Relaxed structures from a DFT study of Ru(C6H6)(chd) adsorbed on Ru(0001) precovered with 3.8 CO per nm²

They can include metastable forms and reference structures, such as a clean host or a free molecule. Learned potentials proposed many of the starting structures, and made any amorphous part.

A slab (C18H14O6Ru101), relaxed in rev-vdW-DF2 with the first 50 atoms held:
139
Lattice="13.5531 0 0 -6.7765 11.7373 0 0 0 27.5" pbc="T T F"
Ru 0 1.565 6
Ru 2.711 1.565 6
Ru 5.421 1.565 6
Ru 8.132 1.565 6
Ru 10.842 1.565 6
Ru -1.355 3.912 6
Ru 1.355 3.912 6
Ru 4.066 3.912 6
Ru 6.777 3.912 6
Ru 9.487 3.912 6
Ru -2.711 6.26 6
Ru 0 6.26 6
Ru 2.711 6.26 6
Ru 5.421 6.26 6
Ru 8.132 6.26 6
Ru -4.066 8.607 6
Ru -1.355 8.607 6
Ru 1.355 8.607 6
Ru 4.066 8.607 6
Ru 6.776 8.607 6
Ru -5.421 10.955 6
Ru -2.711 10.955 6
Ru 0 10.955 6
Ru 2.711 10.955 6
Ru 5.421 10.955 6
Ru 1.355 0.782 8.138
Ru 4.066 0.782 8.138
Ru 6.777 0.782 8.138
Ru 9.487 0.782 8.138
Ru 12.198 0.782 8.138
Ru 0 3.13 8.138
Ru 2.711 3.13 8.138
Ru 5.421 3.13 8.138
Ru 8.132 3.13 8.138
Ru 10.843 3.13 8.138
Ru -1.355 5.477 8.138
Ru 1.355 5.477 8.138
Ru 4.066 5.477 8.138
Ru 6.777 5.477 8.138
Ru 9.487 5.477 8.138
Ru -2.711 7.825 8.138
Ru 0 7.825 8.138
Ru 2.711 7.825 8.138
Ru 5.421 7.825 8.138
Ru 8.132 7.825 8.138
Ru -4.066 10.172 8.138
Ru -1.355 10.172 8.138
Ru 1.355 10.172 8.138
Ru 4.066 10.172 8.138
Ru 6.777 10.172 8.138
Ru 8.129 1.547 10.266
Ru -0.006 1.56 10.294
Ru 2.701 1.568 10.274
Ru 5.434 1.575 10.267
Ru 10.823 1.573 10.285
Ru -1.36 3.906 10.255
Ru 1.356 3.927 10.274
Ru 4.065 3.894 10.257
Ru 6.755 3.923 10.264
Ru 9.501 3.924 10.258
Ru 8.13 6.24 10.267
Ru -2.725 6.265 10.256
Ru 0.005 6.264 10.271
Ru 2.702 6.263 10.271
Ru 5.434 6.27 10.268
Ru -4.063 8.615 10.265
Ru -1.345 8.602 10.275
Ru 1.356 8.6 10.267
Ru 4.058 8.602 10.276
Ru 6.774 8.609 10.274
Ru -5.418 10.948 10.268
Ru -2.712 10.949 10.274
Ru -0.018 10.969 10.257
Ru 2.714 10.96 10.27
Ru 5.428 10.956 10.276
Ru 1.369 0.811 12.324
Ru 6.767 0.787 12.325
Ru 9.461 0.807 12.321
Ru 0.016 3.142 12.319
Ru 2.687 3.139 12.327
Ru 5.42 3.129 12.323
Ru 10.844 3.149 12.315
Ru 1.361 5.481 12.336
Ru 6.776 5.469 12.325
Ru 9.493 5.468 12.321
Ru -2.694 7.839 12.325
Ru -0.005 7.825 12.333
Ru 2.695 7.811 12.328
Ru 5.419 7.799 12.316
Ru -4.035 10.154 12.321
Ru -1.366 10.157 12.328
Ru 4.078 10.169 12.349
Ru 12.187 0.822 12.389
Ru 6.79 10.164 12.413
Ru 4.06 0.779 12.472
Ru 8.136 3.127 12.464
Ru -1.352 5.476 12.472
Ru 4.067 5.474 12.471
Ru 8.163 7.793 12.455
Ru 1.323 10.167 12.46
C 3.934 0.721 14.343
C 8.253 3.061 14.339
C -1.352 5.379 14.349
C 4.099 5.564 14.349
C 8.298 7.54 14.306
C 1.207 10.247 14.327
C 5.839 9.725 14.549
C 4.489 10.302 14.54
C 11.161 0.023 14.563
C 12.344 0.879 14.643
C 7.037 10.567 14.637
H 10.181 0.474 14.759
H 5.933 8.659 14.779
C 0.073 0.246 14.929
H 12.201 1.92 14.944
H 3.656 9.696 14.904
H -5.579 10.106 14.952
H 0.947 0.873 15.138
O 3.812 0.672 15.501
O 8.35 2.995 15.497
O -1.349 5.301 15.509
O 4.123 5.647 15.509
O 8.35 7.431 15.467
O 1.192 10.304 15.493
Ru 5.613 11.089 16.385
H 10.625 1.027 17.835
H 6.598 8.829 17.759
C 11.248 0.146 18.023
C 5.988 9.711 17.983
H 4.152 8.612 18.13
H 2.825 10.514 18.111
C 12.644 0.373 18.24
C 6.688 10.94 18.217
H -5.776 11.015 18.231
H -0.465 1.37 18.27
C 4.654 9.44 18.653
C 3.762 10.701 18.657
H 4.838 9.081 19.682
H 3.466 10.972 19.687

A slab (C18H14O6Ru101), relaxed in rev-vdW-DF2 with the first 50 atoms held:
139
Lattice="13.5531 0 0 -6.7765 11.7373 0 0 0 27.5" pbc="T T F"
Ru 0 1.565 6
Ru 2.711 1.565 6
Ru 5.421 1.565 6
Ru 8.132 1.565 6
Ru 10.842 1.565 6
Ru -1.355 3.912 6
Ru 1.355 3.912 6
Ru 4.066 3.912 6
Ru 6.777 3.912 6
Ru 9.487 3.912 6
Ru -2.711 6.26 6
Ru 0 6.26 6
Ru 2.711 6.26 6
Ru 5.421 6.26 6
Ru 8.132 6.26 6
Ru -4.066 8.607 6
Ru -1.355 8.607 6
Ru 1.355 8.607 6
Ru 4.066 8.607 6
Ru 6.776 8.607 6
Ru -5.421 10.955 6
Ru -2.711 10.955 6
Ru 0 10.955 6
Ru 2.711 10.955 6
Ru 5.421 10.955 6
Ru 1.355 0.782 8.138
Ru 4.066 0.782 8.138
Ru 6.777 0.782 8.138
Ru 9.487 0.782 8.138
Ru 12.198 0.782 8.138
Ru 0 3.13 8.138
Ru 2.711 3.13 8.138
Ru 5.421 3.13 8.138
Ru 8.132 3.13 8.138
Ru 10.843 3.13 8.138
Ru -1.355 5.477 8.138
Ru 1.355 5.477 8.138
Ru 4.066 5.477 8.138
Ru 6.777 5.477 8.138
Ru 9.487 5.477 8.138
Ru -2.711 7.825 8.138
Ru 0 7.825 8.138
Ru 2.711 7.825 8.138
Ru 5.421 7.825 8.138
Ru 8.132 7.825 8.138
Ru -4.066 10.172 8.138
Ru -1.355 10.172 8.138
Ru 1.355 10.172 8.138
Ru 4.066 10.172 8.138
Ru 6.777 10.172 8.138
Ru 8.132 1.548 10.267
Ru -0.004 1.561 10.279
Ru 2.692 1.57 10.268
Ru 5.438 1.574 10.264
Ru 10.834 1.575 10.276
Ru -1.364 3.911 10.256
Ru 1.372 3.922 10.259
Ru 4.064 3.893 10.264
Ru 6.759 3.925 10.265
Ru 9.497 3.917 10.271
Ru 8.131 6.241 10.258
Ru -2.718 6.265 10.28
Ru 0.001 6.253 10.28
Ru 2.702 6.266 10.272
Ru 5.435 6.27 10.267
Ru -4.066 8.616 10.257
Ru -1.347 8.613 10.279
Ru 1.361 8.604 10.257
Ru 4.061 8.604 10.277
Ru 6.777 8.604 10.273
Ru -2.711 10.944 10.274
Ru -5.418 10.951 10.279
Ru -0.019 10.965 10.258
Ru 2.71 10.958 10.271
Ru 5.425 10.956 10.28
Ru 1.378 0.786 12.322
Ru 6.769 0.786 12.324
Ru 9.462 0.8 12.32
Ru 2.722 3.134 12.323
Ru 5.422 3.129 12.32
Ru 10.843 3.161 12.324
Ru -1.367 5.503 12.33
Ru 1.358 5.509 12.332
Ru 6.777 5.468 12.326
Ru 9.513 5.46 12.33
Ru -2.678 7.822 12.33
Ru -0.011 7.805 12.331
Ru 2.691 7.808 12.322
Ru 5.421 7.799 12.316
Ru -4.041 10.162 12.324
Ru -1.374 10.158 12.331
Ru 12.194 0.811 12.373
Ru 0.018 3.17 12.447
Ru 4.064 10.17 12.356
Ru 6.787 10.155 12.406
Ru 4.061 0.78 12.467
Ru 8.137 3.125 12.467
Ru 4.072 5.48 12.468
Ru 8.172 7.789 12.453
Ru 1.316 10.161 12.461
C 3.942 0.726 14.342
C 8.235 3.053 14.343
C 0.224 3.448 14.29
C 4.088 5.58 14.346
C 8.32 7.532 14.303
C 1.131 10.184 14.323
C 12.139 0.727 14.642
C 5.771 9.597 14.568
C 4.399 10.111 14.564
C 6.928 10.486 14.649
C 4.222 11.555 14.582
H 9.999 0.229 14.764
H 5.914 8.532 14.78
C 13.455 0.159 14.911
H 11.941 1.756 14.947
H 3.588 9.455 14.883
H -5.667 10.071 14.965
H 0.748 0.827 15.107
O 0.332 3.561 15.447
O 3.83 0.679 15.5
O 8.32 2.986 15.502
O 4.105 5.673 15.505
O 8.371 7.421 15.464
O 1.077 10.21 15.489
Ru 5.482 10.978 16.394
H 10.513 0.965 17.796
H 6.416 8.725 17.823
C 11.119 0.078 18.009
C 5.82 9.622 18.024
H 2.666 10.486 18.14
C 12.518 0.289 18.232
H -0.574 1.28 18.243
H 3.96 8.564 18.173
C 6.54 10.842 18.24
H -5.922 10.898 18.262
C 4.477 9.387 18.69
C 3.611 10.665 18.675
H 4.647 9.036 19.724
H 3.33 10.965 19.701

A slab (C18H14O6Ru101), relaxed in rev-vdW-DF2 with the first 50 atoms held:
139
Lattice="13.5531 0 0 -6.7765 11.7373 0 0 0 27.5" pbc="T T F"
Ru 0 1.565 6
Ru 2.711 1.565 6
Ru 5.421 1.565 6
Ru 8.132 1.565 6
Ru 10.842 1.565 6
Ru -1.355 3.912 6
Ru 1.355 3.912 6
Ru 4.066 3.912 6
Ru 6.777 3.912 6
Ru 9.487 3.912 6
Ru -2.711 6.26 6
Ru 0 6.26 6
Ru 2.711 6.26 6
Ru 5.421 6.26 6
Ru 8.132 6.26 6
Ru -4.066 8.607 6
Ru -1.355 8.607 6
Ru 1.355 8.607 6
Ru 4.066 8.607 6
Ru 6.776 8.607 6
Ru -5.421 10.955 6
Ru -2.711 10.955 6
Ru 0 10.955 6
Ru 2.711 10.955 6
Ru 5.421 10.955 6
Ru 1.355 0.782 8.138
Ru 4.066 0.782 8.138
Ru 6.777 0.782 8.138
Ru 9.487 0.782 8.138
Ru 12.198 0.782 8.138
Ru 0 3.13 8.138
Ru 2.711 3.13 8.138
Ru 5.421 3.13 8.138
Ru 8.132 3.13 8.138
Ru 10.843 3.13 8.138
Ru -1.355 5.477 8.138
Ru 1.355 5.477 8.138
Ru 4.066 5.477 8.138
Ru 6.777 5.477 8.138
Ru 9.487 5.477 8.138
Ru -2.711 7.825 8.138
Ru 0 7.825 8.138
Ru 2.711 7.825 8.138
Ru 5.421 7.825 8.138
Ru 8.132 7.825 8.138
Ru -4.066 10.172 8.138
Ru -1.355 10.172 8.138
Ru 1.355 10.172 8.138
Ru 4.066 10.172 8.138
Ru 6.777 10.172 8.138
Ru -4.063 8.617 10.238
Ru -0.006 1.563 10.27
Ru 2.695 1.572 10.282
Ru 5.437 1.573 10.273
Ru 8.133 1.551 10.257
Ru 10.837 1.576 10.277
Ru -1.361 3.907 10.258
Ru 1.373 3.92 10.251
Ru 4.065 3.898 10.271
Ru 6.762 3.925 10.258
Ru 9.494 3.914 10.269
Ru 8.13 6.24 10.252
Ru -2.712 6.266 10.274
Ru -0.003 6.256 10.276
Ru 2.699 6.263 10.269
Ru 5.436 6.266 10.268
Ru -1.353 8.605 10.278
Ru 1.356 8.608 10.26
Ru 4.064 8.603 10.27
Ru 6.777 8.604 10.271
Ru -2.713 10.938 10.292
Ru -5.425 10.951 10.286
Ru -0.014 10.957 10.269
Ru 2.713 10.961 10.268
Ru 5.427 10.959 10.28
Ru 1.406 0.786 12.328
Ru 4.063 0.776 12.334
Ru 6.743 0.787 12.327
Ru 9.466 0.805 12.318
Ru 2.739 3.112 12.331
Ru 5.415 3.112 12.325
Ru 10.843 3.166 12.324
Ru -1.363 5.465 12.326
Ru 1.353 5.518 12.33
Ru 6.78 5.467 12.324
Ru 9.518 5.466 12.322
Ru 2.69 7.806 12.319
Ru 5.422 7.8 12.314
Ru -4.06 10.206 12.325
Ru 12.195 0.812 12.374
Ru 0.027 3.17 12.448
Ru -2.728 7.808 12.39
Ru 0.03 7.799 12.401
Ru 8.168 7.787 12.442
Ru -1.367 10.214 12.399
Ru 1.346 10.185 12.447
Ru 4.071 10.168 12.352
Ru 6.787 10.154 12.405
Ru 8.136 3.122 12.468
Ru 4.07 5.484 12.467
C -1.396 8.516 13.784
C 8.24 3.053 14.343
C 0.265 3.439 14.29
C 4.09 5.576 14.344
C 8.346 7.532 14.292
C 1.239 10.335 14.312
C 12.18 0.724 14.648
C 5.787 9.589 14.556
C 4.419 10.116 14.556
C 6.952 10.47 14.638
C 4.257 11.563 14.585
H 10.04 0.247 14.775
H 5.921 8.523 14.766
C -0.063 0.143 14.914
H 3.606 9.466 14.881
H 11.991 1.753 14.957
O -1.377 8.598 14.979
H -5.646 10.046 14.952
H 0.789 0.803 15.106
O 0.389 3.553 15.445
O 8.332 2.987 15.501
O 4.111 5.663 15.505
O 8.406 7.421 15.452
O 1.226 10.433 15.473
Ru 5.511 10.954 16.391
H 10.519 0.905 17.808
H 6.465 8.693 17.791
C 11.134 0.022 18.011
C 5.858 9.579 18.002
H 4.008 8.5 18.12
H 2.696 10.409 18.105
C 12.53 0.243 18.245
C 6.563 10.804 18.24
H -0.574 1.238 18.273
H -5.9 10.87 18.27
C 4.513 9.32 18.654
C 3.634 10.589 18.652
H 4.678 8.954 19.684
H 3.339 10.869 19.68

A slab (C18H14O6Ru101), relaxed in rev-vdW-DF2 with the first 50 atoms held:
139
Lattice="13.5531 0 0 -6.7765 11.7373 0 0 0 27.5" pbc="T T F"
Ru 0 1.565 6
Ru 2.711 1.565 6
Ru 5.421 1.565 6
Ru 8.132 1.565 6
Ru 10.842 1.565 6
Ru -1.355 3.912 6
Ru 1.355 3.912 6
Ru 4.066 3.912 6
Ru 6.777 3.912 6
Ru 9.487 3.912 6
Ru -2.711 6.26 6
Ru 0 6.26 6
Ru 2.711 6.26 6
Ru 5.421 6.26 6
Ru 8.132 6.26 6
Ru -4.066 8.607 6
Ru -1.355 8.607 6
Ru 1.355 8.607 6
Ru 4.066 8.607 6
Ru 6.776 8.607 6
Ru -5.421 10.955 6
Ru -2.711 10.955 6
Ru 0 10.955 6
Ru 2.711 10.955 6
Ru 5.421 10.955 6
Ru 1.355 0.782 8.138
Ru 4.066 0.782 8.138
Ru 6.777 0.782 8.138
Ru 9.487 0.782 8.138
Ru 12.198 0.782 8.138
Ru 0 3.13 8.138
Ru 2.711 3.13 8.138
Ru 5.421 3.13 8.138
Ru 8.132 3.13 8.138
Ru 10.843 3.13 8.138
Ru -1.355 5.477 8.138
Ru 1.355 5.477 8.138
Ru 4.066 5.477 8.138
Ru 6.777 5.477 8.138
Ru 9.487 5.477 8.138
Ru -2.711 7.825 8.138
Ru 0 7.825 8.138
Ru 2.711 7.825 8.138
Ru 5.421 7.825 8.138
Ru 8.132 7.825 8.138
Ru -4.066 10.172 8.138
Ru -1.355 10.172 8.138
Ru 1.355 10.172 8.138
Ru 4.066 10.172 8.138
Ru 6.777 10.172 8.138
Ru 0.008 1.557 10.256
Ru 2.699 1.564 10.268
Ru 5.43 1.569 10.255
Ru 8.133 1.561 10.293
Ru 10.843 1.568 10.259
Ru -1.363 3.907 10.264
Ru 1.374 3.919 10.267
Ru 4.07 3.893 10.259
Ru 6.773 3.914 10.279
Ru 9.484 3.914 10.274
Ru 0 6.245 10.265
Ru -2.697 6.27 10.275
Ru 2.698 6.271 10.264
Ru 5.435 6.262 10.271
Ru 8.139 6.252 10.282
Ru -4.06 8.605 10.279
Ru -1.36 8.613 10.267
Ru 1.37 8.611 10.253
Ru 4.067 8.591 10.265
Ru 6.771 8.614 10.289
Ru -2.703 10.95 10.264
Ru -0.01 10.947 10.272
Ru 5.425 10.948 10.251
Ru -5.421 10.966 10.28
Ru 2.717 10.962 10.271
Ru 9.462 0.739 12.321
Ru 1.375 0.772 12.335
Ru 6.777 0.757 12.322
Ru 2.721 3.127 12.323
Ru 5.42 3.117 12.315
Ru 10.83 3.136 12.337
Ru -1.34 5.503 12.313
Ru 1.37 5.486 12.32
Ru 6.767 5.502 12.324
Ru 2.703 7.807 12.32
Ru 5.449 7.812 12.333
Ru -2.717 7.861 12.326
Ru 8.134 7.854 12.325
Ru 6.807 10.143 12.336
Ru -4.08 10.162 12.334
Ru -1.35 10.167 12.333
Ru 1.337 10.189 12.322
Ru 12.226 0.753 12.43
Ru 0.046 3.148 12.448
Ru 8.11 3.11 12.412
Ru 9.5 5.512 12.411
Ru 4.077 0.777 12.473
Ru 4.075 5.468 12.466
Ru 0.006 7.824 12.473
Ru 4.058 10.127 12.463
C 12.314 0.631 14.301
C 0.24 3.471 14.287
C 4.164 5.415 14.339
C -0.086 7.746 14.348
C 3.841 9.771 14.301
C 4.153 0.818 14.35
C 9.165 2.669 14.539
C 10.454 3.373 14.518
C 10.417 4.84 14.539
C 9.152 5.575 14.643
H 9.172 1.593 14.749
C 7.894 3.389 14.654
H -2.205 5.374 14.76
H 11.339 2.864 14.901
H 9.191 6.623 14.947
H 7.009 2.83 14.966
C 7.946 4.815 14.953
H 7.017 5.35 15.179
O 0.298 3.663 15.437
O 3.71 9.575 15.44
O 12.345 0.599 15.465
O 4.214 0.852 15.511
O 4.26 5.375 15.5
O -0.167 7.674 15.507
Ru 9.297 4.049 16.381
H 8.567 1.718 17.81
H -2.599 5.884 17.752
H 11.043 1.739 18.038
C 9.104 2.654 17.999
H -1.36 3.748 18.015
C 10.42 4.953 17.968
C 9.017 5.056 18.238
H 7.216 3.792 18.312
C 8.307 3.816 18.254
H 8.486 6.009 18.284
C 10.489 2.506 18.601
C 11.256 3.846 18.584
H 10.392 2.118 19.631
H -2.004 4.147 19.607

A slab (C18H14O6Ru101), relaxed in rev-vdW-DF2 with the first 50 atoms held:
139
Lattice="13.5531 0 0 -6.7765 11.7373 0 0 0 27.5" pbc="T T F"
Ru 0 1.565 6
Ru 2.711 1.565 6
Ru 5.421 1.565 6
Ru 8.132 1.565 6
Ru 10.842 1.565 6
Ru -1.355 3.912 6
Ru 1.355 3.912 6
Ru 4.066 3.912 6
Ru 6.777 3.912 6
Ru 9.487 3.912 6
Ru -2.711 6.26 6
Ru 0 6.26 6
Ru 2.711 6.26 6
Ru 5.421 6.26 6
Ru 8.132 6.26 6
Ru -4.066 8.607 6
Ru -1.355 8.607 6
Ru 1.355 8.607 6
Ru 4.066 8.607 6
Ru 6.776 8.607 6
Ru -5.421 10.955 6
Ru -2.711 10.955 6
Ru 0 10.955 6
Ru 2.711 10.955 6
Ru 5.421 10.955 6
Ru 1.355 0.782 8.138
Ru 4.066 0.782 8.138
Ru 6.777 0.782 8.138
Ru 9.487 0.782 8.138
Ru 12.198 0.782 8.138
Ru 0 3.13 8.138
Ru 2.711 3.13 8.138
Ru 5.421 3.13 8.138
Ru 8.132 3.13 8.138
Ru 10.843 3.13 8.138
Ru -1.355 5.477 8.138
Ru 1.355 5.477 8.138
Ru 4.066 5.477 8.138
Ru 6.777 5.477 8.138
Ru 9.487 5.477 8.138
Ru -2.711 7.825 8.138
Ru 0 7.825 8.138
Ru 2.711 7.825 8.138
Ru 5.421 7.825 8.138
Ru 8.132 7.825 8.138
Ru -4.066 10.172 8.138
Ru -1.355 10.172 8.138
Ru 1.355 10.172 8.138
Ru 4.066 10.172 8.138
Ru 6.777 10.172 8.138
Ru 8.132 1.548 10.267
Ru -0.004 1.561 10.28
Ru 2.692 1.57 10.268
Ru 5.438 1.574 10.264
Ru 10.834 1.575 10.276
Ru -1.364 3.91 10.256
Ru 1.372 3.922 10.259
Ru 4.064 3.892 10.264
Ru 6.759 3.925 10.265
Ru 9.497 3.917 10.271
Ru 8.131 6.241 10.258
Ru -2.718 6.265 10.28
Ru 0.001 6.253 10.28
Ru 2.702 6.266 10.272
Ru 5.435 6.269 10.267
Ru -4.066 8.616 10.257
Ru -1.348 8.613 10.279
Ru 1.361 8.604 10.257
Ru 4.061 8.604 10.277
Ru 6.777 8.604 10.273
Ru -2.711 10.944 10.273
Ru -5.418 10.951 10.279
Ru -0.019 10.965 10.258
Ru 2.71 10.958 10.27
Ru 5.425 10.956 10.281
Ru 1.378 0.786 12.322
Ru 6.769 0.786 12.325
Ru 9.461 0.799 12.32
Ru 2.722 3.134 12.323
Ru 5.422 3.129 12.32
Ru 10.844 3.16 12.324
Ru -1.367 5.503 12.33
Ru 1.358 5.508 12.332
Ru 6.777 5.468 12.326
Ru 9.513 5.459 12.33
Ru -2.678 7.821 12.33
Ru -0.011 7.805 12.331
Ru 2.691 7.808 12.322
Ru 5.422 7.799 12.316
Ru -4.041 10.162 12.324
Ru -1.374 10.158 12.331
Ru 12.194 0.81 12.373
Ru 0.017 3.17 12.447
Ru 4.064 10.17 12.356
Ru 6.787 10.155 12.406
Ru 4.06 0.78 12.467
Ru 8.137 3.125 12.467
Ru 4.072 5.479 12.468
Ru 8.172 7.789 12.453
Ru 1.316 10.161 12.461
C 3.94 0.727 14.341
C 8.241 3.049 14.342
C 0.223 3.442 14.292
C 4.088 5.577 14.346
C 8.322 7.529 14.302
C 1.131 10.181 14.323
C 12.131 0.719 14.644
C 5.772 9.589 14.566
C 4.398 10.1 14.564
C 6.926 10.483 14.649
C 4.217 11.544 14.585
H 9.993 0.215 14.769
H 5.918 8.525 14.776
C 13.449 0.154 14.914
H 3.589 9.441 14.882
H 11.93 1.746 14.951
H -5.668 10.07 14.964
H 0.739 0.824 15.112
O 0.331 3.553 15.449
O 3.826 0.681 15.499
O 8.331 2.978 15.501
O 4.104 5.67 15.506
O 8.375 7.416 15.464
O 1.078 10.205 15.489
Ru 5.481 10.962 16.395
H 10.486 0.913 17.812
H 6.452 8.716 17.806
C 11.107 0.034 18.017
C 5.842 9.601 18.015
H 2.678 10.412 18.131
C 12.502 0.266 18.24
H 4.001 8.511 18.159
C 6.543 10.832 18.238
H -0.606 1.263 18.257
H -5.92 10.905 18.259
C 4.504 9.34 18.681
C 3.617 10.603 18.672
H 4.681 8.986 19.713
H 3.326 10.89 19.699
